Relaxed structures from a DFT study of AlH(CH3)2 adsorbed on Al-terminated Al3Ti(110)

They can include metastable forms and reference structures, such as a clean host or a free molecule. Learned potentials proposed many of the starting structures, and made any amorphous part.

A slab (Al67C2H7Ti18), relaxed in rev-vdW-DF2 with the first 48 atoms held:
94
Lattice="10.842 0 0 -2.7105 12.9145 0 0 0 25" pbc="T T F"
Al 1.355 2.152 6
Al 4.066 2.152 6
Al 6.776 2.152 6
Al 9.487 2.152 6
Al -1.355 6.457 6
Al 1.355 6.457 6
Al 4.066 6.457 6
Al 6.776 6.457 6
Al -1.355 10.762 6
Al 1.355 10.762 6
Al 4.066 10.762 6
Al 6.776 10.762 6
Al 0 0 7.355
Ti 2.711 0 7.355
Al 5.421 0 7.355
Ti 8.132 0 7.355
Ti 0 4.305 7.355
Al 2.71 4.305 7.355
Ti 5.421 4.305 7.355
Al 8.132 4.305 7.355
Al 0 8.61 7.355
Ti 2.711 8.61 7.355
Al 5.421 8.61 7.355
Ti 8.131 8.61 7.355
Al 1.355 2.152 8.71
Al 4.066 2.152 8.71
Al 6.776 2.152 8.71
Al 9.487 2.152 8.71
Al -1.355 6.457 8.71
Al 1.355 6.457 8.71
Al 4.066 6.457 8.71
Al 6.776 6.457 8.71
Al -1.355 10.762 8.71
Al 1.355 10.762 8.71
Al 4.066 10.762 8.71
Al 6.776 10.762 8.71
Ti 0 0 10.066
Al 2.711 0 10.066
Ti 5.421 0 10.066
Al 8.132 0 10.066
Al 0 4.305 10.066
Ti 2.71 4.305 10.066
Al 5.421 4.305 10.066
Ti 8.132 4.305 10.066
Ti 0 8.61 10.066
Al 2.711 8.61 10.066
Ti 5.421 8.61 10.066
Al 8.131 8.61 10.066
Al 1.351 2.149 11.371
Al 9.49 2.149 11.381
Al 4.064 2.159 11.435
Al 6.777 2.163 11.407
Al -1.356 6.458 11.409
Al 1.357 6.459 11.408
Al 4.066 6.458 11.395
Al 6.776 6.458 11.393
Al -1.354 10.757 11.409
Al 1.353 10.764 11.409
Al 4.065 10.764 11.408
Al 6.773 10.756 11.407
Ti 2.698 0.005 12.764
Ti 8.141 0.001 12.768
Ti 0 4.304 12.769
Ti 5.419 4.299 12.781
Ti 2.708 8.615 12.788
Ti 8.131 8.604 12.789
Al 2.703 4.276 12.947
Al 8.139 4.281 12.937
Al 8.129 12.886 12.943
Al 5.414 0.065 13.003
Al -0.001 8.615 12.973
Al 5.418 8.606 12.979
Al 1.322 2.139 13.992
Al 9.525 2.142 14.015
Al 4.053 6.439 14.025
Al 6.784 6.436 14.021
Al 6.864 2.118 14.133
Al -1.355 6.453 14.063
Al 1.354 6.455 14.061
Al -1.353 10.769 14.063
Al 1.353 10.783 14.058
Al 4.064 10.777 14.059
Al 6.769 10.768 14.062
Al 4.004 2.131 14.222
Al 5.486 3.875 15.532
H 6.746 2.594 15.79
C 3.992 2.245 16.346
H 3.696 1.181 16.379
H 3.135 2.831 16.715
H 4.8 2.303 17.095
H 6.391 5.686 17.128
C 5.583 4.939 17.192
H 4.641 5.492 17.345
H 5.764 4.321 18.085

A slab (Al67C2H7Ti18), relaxed in rev-vdW-DF2 with the first 48 atoms held:
94
Lattice="10.842 0 0 -2.7105 12.9145 0 0 0 25" pbc="T T F"
Al 1.355 2.152 6
Al 4.066 2.152 6
Al 6.776 2.152 6
Al 9.487 2.152 6
Al -1.355 6.457 6
Al 1.355 6.457 6
Al 4.066 6.457 6
Al 6.776 6.457 6
Al -1.355 10.762 6
Al 1.355 10.762 6
Al 4.066 10.762 6
Al 6.776 10.762 6
Al 0 0 7.355
Ti 2.711 0 7.355
Al 5.421 0 7.355
Ti 8.132 0 7.355
Ti 0 4.305 7.355
Al 2.71 4.305 7.355
Ti 5.421 4.305 7.355
Al 8.132 4.305 7.355
Al 0 8.61 7.355
Ti 2.711 8.61 7.355
Al 5.421 8.61 7.355
Ti 8.131 8.61 7.355
Al 1.355 2.152 8.71
Al 4.066 2.152 8.71
Al 6.776 2.152 8.71
Al 9.487 2.152 8.71
Al -1.355 6.457 8.71
Al 1.355 6.457 8.71
Al 4.066 6.457 8.71
Al 6.776 6.457 8.71
Al -1.355 10.762 8.71
Al 1.355 10.762 8.71
Al 4.066 10.762 8.71
Al 6.776 10.762 8.71
Ti 0 0 10.066
Al 2.711 0 10.066
Ti 5.421 0 10.066
Al 8.132 0 10.066
Al 0 4.305 10.066
Ti 2.71 4.305 10.066
Al 5.421 4.305 10.066
Ti 8.132 4.305 10.066
Ti 0 8.61 10.066
Al 2.711 8.61 10.066
Ti 5.421 8.61 10.066
Al 8.131 8.61 10.066
Al 1.352 2.149 11.371
Al 9.49 2.149 11.381
Al 4.064 2.159 11.435
Al 6.777 2.163 11.407
Al -1.356 6.458 11.409
Al 1.357 6.459 11.408
Al 4.066 6.458 11.395
Al 6.776 6.458 11.393
Al -1.354 10.758 11.409
Al 1.352 10.765 11.409
Al 4.064 10.764 11.408
Al 6.773 10.756 11.407
Ti 2.697 0.005 12.764
Ti 8.14 0.001 12.768
Ti 0 4.304 12.769
Ti 5.418 4.299 12.781
Ti 2.707 8.615 12.788
Ti 8.131 8.604 12.789
Al 2.703 4.276 12.947
Al 8.139 4.281 12.937
Al 8.129 12.886 12.943
Al 5.414 0.065 13.003
Al -0.001 8.615 12.973
Al 5.418 8.606 12.98
Al 1.321 2.139 13.992
Al 9.524 2.142 14.015
Al 4.053 6.439 14.026
Al 6.783 6.436 14.021
Al 6.863 2.119 14.133
Al 1.353 6.456 14.061
Al 9.486 6.453 14.063
Al -1.353 10.77 14.063
Al 1.353 10.783 14.058
Al 4.064 10.777 14.059
Al 6.768 10.769 14.062
Al 4.003 2.133 14.221
Al 5.483 3.871 15.535
H 6.744 2.59 15.79
C 3.991 2.249 16.347
H 3.696 1.185 16.374
H 3.131 2.832 16.715
H 4.795 2.306 17.1
H 6.407 5.677 17.125
C 5.59 4.94 17.191
H 4.654 5.505 17.342
H 5.762 4.323 18.087

A slab (Al67C2H7Ti18), relaxed in rev-vdW-DF2 with the first 48 atoms held:
94
Lattice="10.842 0 0 -2.7105 12.9145 0 0 0 25" pbc="T T F"
Al 1.355 2.152 6
Al 4.066 2.152 6
Al 6.776 2.152 6
Al 9.487 2.152 6
Al -1.355 6.457 6
Al 1.355 6.457 6
Al 4.066 6.457 6
Al 6.776 6.457 6
Al -1.355 10.762 6
Al 1.355 10.762 6
Al 4.066 10.762 6
Al 6.776 10.762 6
Al 0 0 7.355
Ti 2.711 0 7.355
Al 5.421 0 7.355
Ti 8.132 0 7.355
Ti 0 4.305 7.355
Al 2.71 4.305 7.355
Ti 5.421 4.305 7.355
Al 8.132 4.305 7.355
Al 0 8.61 7.355
Ti 2.711 8.61 7.355
Al 5.421 8.61 7.355
Ti 8.131 8.61 7.355
Al 1.355 2.152 8.71
Al 4.066 2.152 8.71
Al 6.776 2.152 8.71
Al 9.487 2.152 8.71
Al -1.355 6.457 8.71
Al 1.355 6.457 8.71
Al 4.066 6.457 8.71
Al 6.776 6.457 8.71
Al -1.355 10.762 8.71
Al 1.355 10.762 8.71
Al 4.066 10.762 8.71
Al 6.776 10.762 8.71
Ti 0 0 10.066
Al 2.711 0 10.066
Ti 5.421 0 10.066
Al 8.132 0 10.066
Al 0 4.305 10.066
Ti 2.71 4.305 10.066
Al 5.421 4.305 10.066
Ti 8.132 4.305 10.066
Ti 0 8.61 10.066
Al 2.711 8.61 10.066
Ti 5.421 8.61 10.066
Al 8.131 8.61 10.066
Al 1.356 2.15 11.369
Al 4.066 2.15 11.406
Al 6.774 2.155 11.363
Al -1.344 6.448 11.44
Al 1.363 6.455 11.383
Al 4.075 6.464 11.403
Al 6.783 6.459 11.385
Al -1.361 10.768 11.408
Al 1.347 10.759 11.409
Al 4.06 10.764 11.408
Al 6.77 10.764 11.406
Al 9.49 2.151 11.491
Ti 2.709 0.002 12.778
Ti 8.108 0.002 12.759
Ti 0.044 4.301 12.763
Ti 5.434 4.311 12.772
Ti 2.711 8.615 12.777
Ti 8.121 8.613 12.788
Al 2.751 4.315 12.91
Al 10.829 0.049 12.974
Al 8.157 4.3 12.971
Al -0.009 8.602 12.991
Al 5.415 8.633 12.963
Al 2.698 12.898 12.956
Al 1.399 2.177 13.982
Al 6.746 2.151 13.983
Al 1.408 6.495 13.99
Al 6.745 6.474 14.023
Al 4.071 2.159 14.057
Al 4.074 6.462 14.059
Al -1.365 10.766 14.061
Al 1.345 10.77 14.064
Al 4.064 10.773 14.065
Al 6.772 10.786 14.061
Al 9.436 6.498 14.201
Al 9.479 2.12 14.358
Al -0.023 4.551 15.409
H 9.565 5.871 15.804
C 9.389 1.84 16.361
H 8.849 0.89 16.507
H 10.373 1.747 16.846
H 8.821 2.624 16.89
H 1.57 3.647 17.231
C 0.75 4.382 17.214
H 1.158 5.353 17.537
H -0.004 4.072 17.953

A slab (Al67C2H7Ti18), relaxed in rev-vdW-DF2 with the first 48 atoms held:
94
Lattice="10.842 0 0 -2.7105 12.9145 0 0 0 25" pbc="T T F"
Al 1.355 2.152 6
Al 4.066 2.152 6
Al 6.776 2.152 6
Al 9.487 2.152 6
Al -1.355 6.457 6
Al 1.355 6.457 6
Al 4.066 6.457 6
Al 6.776 6.457 6
Al -1.355 10.762 6
Al 1.355 10.762 6
Al 4.066 10.762 6
Al 6.776 10.762 6
Al 0 0 7.355
Ti 2.711 0 7.355
Al 5.421 0 7.355
Ti 8.132 0 7.355
Ti 0 4.305 7.355
Al 2.71 4.305 7.355
Ti 5.421 4.305 7.355
Al 8.132 4.305 7.355
Al 0 8.61 7.355
Ti 2.711 8.61 7.355
Al 5.421 8.61 7.355
Ti 8.131 8.61 7.355
Al 1.355 2.152 8.71
Al 4.066 2.152 8.71
Al 6.776 2.152 8.71
Al 9.487 2.152 8.71
Al -1.355 6.457 8.71
Al 1.355 6.457 8.71
Al 4.066 6.457 8.71
Al 6.776 6.457 8.71
Al -1.355 10.762 8.71
Al 1.355 10.762 8.71
Al 4.066 10.762 8.71
Al 6.776 10.762 8.71
Ti 0 0 10.066
Al 2.711 0 10.066
Ti 5.421 0 10.066
Al 8.132 0 10.066
Al 0 4.305 10.066
Ti 2.71 4.305 10.066
Al 5.421 4.305 10.066
Ti 8.132 4.305 10.066
Ti 0 8.61 10.066
Al 2.711 8.61 10.066
Ti 5.421 8.61 10.066
Al 8.131 8.61 10.066
Al 6.767 2.146 11.403
Al 1.344 2.161 11.439
Al 4.059 2.151 11.385
Al 9.479 2.155 11.383
Al -1.355 6.46 11.369
Al 4.068 6.455 11.363
Al 6.776 6.459 11.406
Al -1.349 10.756 11.408
Al 1.362 10.76 11.406
Al 4.072 10.76 11.408
Al 6.785 10.764 11.408
Al 1.352 6.459 11.491
Ti -0.043 4.309 12.764
Ti 5.408 4.299 12.772
Ti 2.735 8.608 12.758
Ti 8.134 8.608 12.778
Ti 0.011 12.911 12.788
Ti 5.421 12.909 12.777
Al 8.091 4.295 12.91
Al 0.01 0.008 12.991
Al 2.686 4.309 12.972
Al 0.013 8.561 12.973
Al 5.434 8.626 12.956
Al 2.717 12.891 12.963
Al 4.098 2.136 14.023
Al 9.435 2.115 13.99
Al 9.444 6.433 13.982
Al 4.097 6.459 13.983
Al 6.769 2.148 14.059
Al 6.772 6.45 14.057
Al 1.36 10.738 14.061
Al -1.345 10.758 14.061
Al 4.069 10.75 14.065
Al 6.787 10.754 14.064
Al 1.407 2.109 14.201
Al 1.365 6.491 14.358
Al 0.029 4.059 15.409
H 1.278 2.734 15.804
C 1.455 6.776 16.361
H 1.984 7.733 16.502
H 0.471 6.86 16.848
H 2.033 6.001 16.891
C -0.734 4.237 17.218
H 9.322 5.007 17.247
H 9.659 3.28 17.529
H 0.035 4.504 17.958

A slab (Al67C2H7Ti18), relaxed in rev-vdW-DF2 with the first 48 atoms held:
94
Lattice="10.842 0 0 -2.7105 12.9145 0 0 0 25" pbc="T T F"
Al 1.355 2.152 6
Al 4.066 2.152 6
Al 6.776 2.152 6
Al 9.487 2.152 6
Al -1.355 6.457 6
Al 1.355 6.457 6
Al 4.066 6.457 6
Al 6.776 6.457 6
Al -1.355 10.762 6
Al 1.355 10.762 6
Al 4.066 10.762 6
Al 6.776 10.762 6
Al 0 0 7.355
Ti 2.711 0 7.355
Al 5.421 0 7.355
Ti 8.132 0 7.355
Ti 0 4.305 7.355
Al 2.71 4.305 7.355
Ti 5.421 4.305 7.355
Al 8.132 4.305 7.355
Al 0 8.61 7.355
Ti 2.711 8.61 7.355
Al 5.421 8.61 7.355
Ti 8.131 8.61 7.355
Al 1.355 2.152 8.71
Al 4.066 2.152 8.71
Al 6.776 2.152 8.71
Al 9.487 2.152 8.71
Al -1.355 6.457 8.71
Al 1.355 6.457 8.71
Al 4.066 6.457 8.71
Al 6.776 6.457 8.71
Al -1.355 10.762 8.71
Al 1.355 10.762 8.71
Al 4.066 10.762 8.71
Al 6.776 10.762 8.71
Ti 0 0 10.066
Al 2.711 0 10.066
Ti 5.421 0 10.066
Al 8.132 0 10.066
Al 0 4.305 10.066
Ti 2.71 4.305 10.066
Al 5.421 4.305 10.066
Ti 8.132 4.305 10.066
Ti 0 8.61 10.066
Al 2.711 8.61 10.066
Ti 5.421 8.61 10.066
Al 8.131 8.61 10.066
Al 1.356 2.154 11.395
Al 4.065 2.153 11.393
Al 6.775 2.153 11.41
Al 9.488 2.154 11.408
Al 1.354 6.459 11.408
Al 4.062 6.451 11.407
Al 6.777 6.453 11.409
Al 9.484 6.46 11.409
Al -1.357 10.768 11.434
Al 1.356 10.772 11.407
Al 4.069 10.759 11.381
Al 6.773 10.759 11.371
Ti 8.131 -0.001 12.769
Ti -0.003 4.31 12.788
Ti 5.42 4.299 12.789
Ti 2.719 8.61 12.768
Ti 8.118 8.615 12.764
Ti -0.003 12.908 12.781
Al 5.418 8.581 12.943
Al 2.717 12.891 12.938
Al 8.124 12.886 12.947
Al 2.707 4.301 12.98
Al 8.13 4.31 12.973
Al -0.007 8.675 13.002
Al 1.342 2.134 14.026
Al 4.072 2.131 14.021
Al 6.742 10.749 13.992
Al 4.103 10.752 14.015
Al 6.775 2.148 14.063
Al 9.484 2.151 14.061
Al -1.358 6.478 14.058
Al 1.353 6.472 14.059
Al 4.058 6.464 14.062
Al 6.778 6.465 14.063
Al 1.442 10.728 14.133
Al -1.419 10.742 14.221
Al 0.062 12.48 15.535
H 1.323 11.2 15.79
C -1.429 10.861 16.347
H -1.725 9.796 16.374
H -2.289 11.444 16.713
H 3.699 1.372 17.125
H -0.626 10.916 17.101
C 2.883 0.633 17.192
H 1.947 1.196 17.348
H 3.06 0.015 18.085

A slab (Al67C2H7Ti18), relaxed in rev-vdW-DF2 with the first 48 atoms held:
94
Lattice="10.842 0 0 -2.7105 12.9145 0 0 0 25" pbc="T T F"
Al 1.355 2.152 6
Al 4.066 2.152 6
Al 6.776 2.152 6
Al 9.487 2.152 6
Al -1.355 6.457 6
Al 1.355 6.457 6
Al 4.066 6.457 6
Al 6.776 6.457 6
Al -1.355 10.762 6
Al 1.355 10.762 6
Al 4.066 10.762 6
Al 6.776 10.762 6
Al 0 0 7.355
Ti 2.711 0 7.355
Al 5.421 0 7.355
Ti 8.132 0 7.355
Ti 0 4.305 7.355
Al 2.71 4.305 7.355
Ti 5.421 4.305 7.355
Al 8.132 4.305 7.355
Al 0 8.61 7.355
Ti 2.711 8.61 7.355
Al 5.421 8.61 7.355
Ti 8.131 8.61 7.355
Al 1.355 2.152 8.71
Al 4.066 2.152 8.71
Al 6.776 2.152 8.71
Al 9.487 2.152 8.71
Al -1.355 6.457 8.71
Al 1.355 6.457 8.71
Al 4.066 6.457 8.71
Al 6.776 6.457 8.71
Al -1.355 10.762 8.71
Al 1.355 10.762 8.71
Al 4.066 10.762 8.71
Al 6.776 10.762 8.71
Ti 0 0 10.066
Al 2.711 0 10.066
Ti 5.421 0 10.066
Al 8.132 0 10.066
Al 0 4.305 10.066
Ti 2.71 4.305 10.066
Al 5.421 4.305 10.066
Ti 8.132 4.305 10.066
Ti 0 8.61 10.066
Al 2.711 8.61 10.066
Ti 5.421 8.61 10.066
Al 8.131 8.61 10.066
Al 1.362 2.146 11.408
Al 4.06 2.146 11.411
Al 6.773 2.147 11.408
Al 9.49 2.147 11.408
Al 1.357 6.453 11.407
Al 4.067 6.455 11.405
Al 6.776 6.455 11.406
Al 9.485 6.452 11.405
Al -1.356 10.763 11.38
Al 1.356 10.764 11.378
Al 4.06 10.768 11.417
Al 6.782 10.767 11.417
Ti 8.132 0.005 12.785
Ti -0.001 4.308 12.778
Ti 5.423 4.308 12.776
Ti 2.72 8.586 12.776
Ti 8.121 8.583 12.773
Al 5.43 0.017 12.949
Al 10.833 0.015 12.95
Al 2.71 4.324 12.933
Al 8.132 4.308 12.95
Ti 0 12.898 12.906
Al 0 8.583 12.964
Al 5.421 8.597 12.974
Al 1.309 2.235 14.043
Al 4.114 2.24 14.046
Al -1.437 10.677 13.982
Al 1.434 10.681 13.981
Al 6.793 2.16 14.062
Al 9.47 2.156 14.061
Al 1.354 6.445 14.063
Al 4.069 6.447 14.06
Al 6.774 6.447 14.061
Al 9.487 6.445 14.061
Al 4.088 10.767 14.067
Al 6.754 10.766 14.068
H -0.002 12.177 14.67
Al 2.716 0.579 15.861
H 0.134 0.307 16.387
H 5.294 0.28 16.383
C 4.373 0.483 16.95
C 1.056 0.519 16.95
H 4.528 1.413 17.522
H 0.904 1.461 17.502
H -1.53 12.639 17.708
H 1.533 12.588 17.69
